Relaxed structures: Cs3TeF

One point defect at a time was put into Cs3TeF: Te vacancy; Cs vacancy. The perfect cell has 35 atoms. Its lattice was held, and the atoms relaxed.

A neutral Te vacancy in Cs3TeF (Pm-3m), 35-atom cell, relaxed in PBE:
{"group": "R-3", "cell": {"a": 22.138, "c": 10.248}, "sites": [["Cs", "9d", 0, 0.5, 0.5], ["Cs", "18f", 0.0241, 0.4037, 0.8305], ["Cs", "18f", 0.0245, 0.9031, 0.8385], ["Cs", "18f", 0.0739, 0.2194, 0.4982], ["F", "3a", 0, 0, 0], ["F", "18f", 0.0476, 0.809, 0.6672], ["Te", "18f", 0.0471, 0.8088, 0.1666]]}
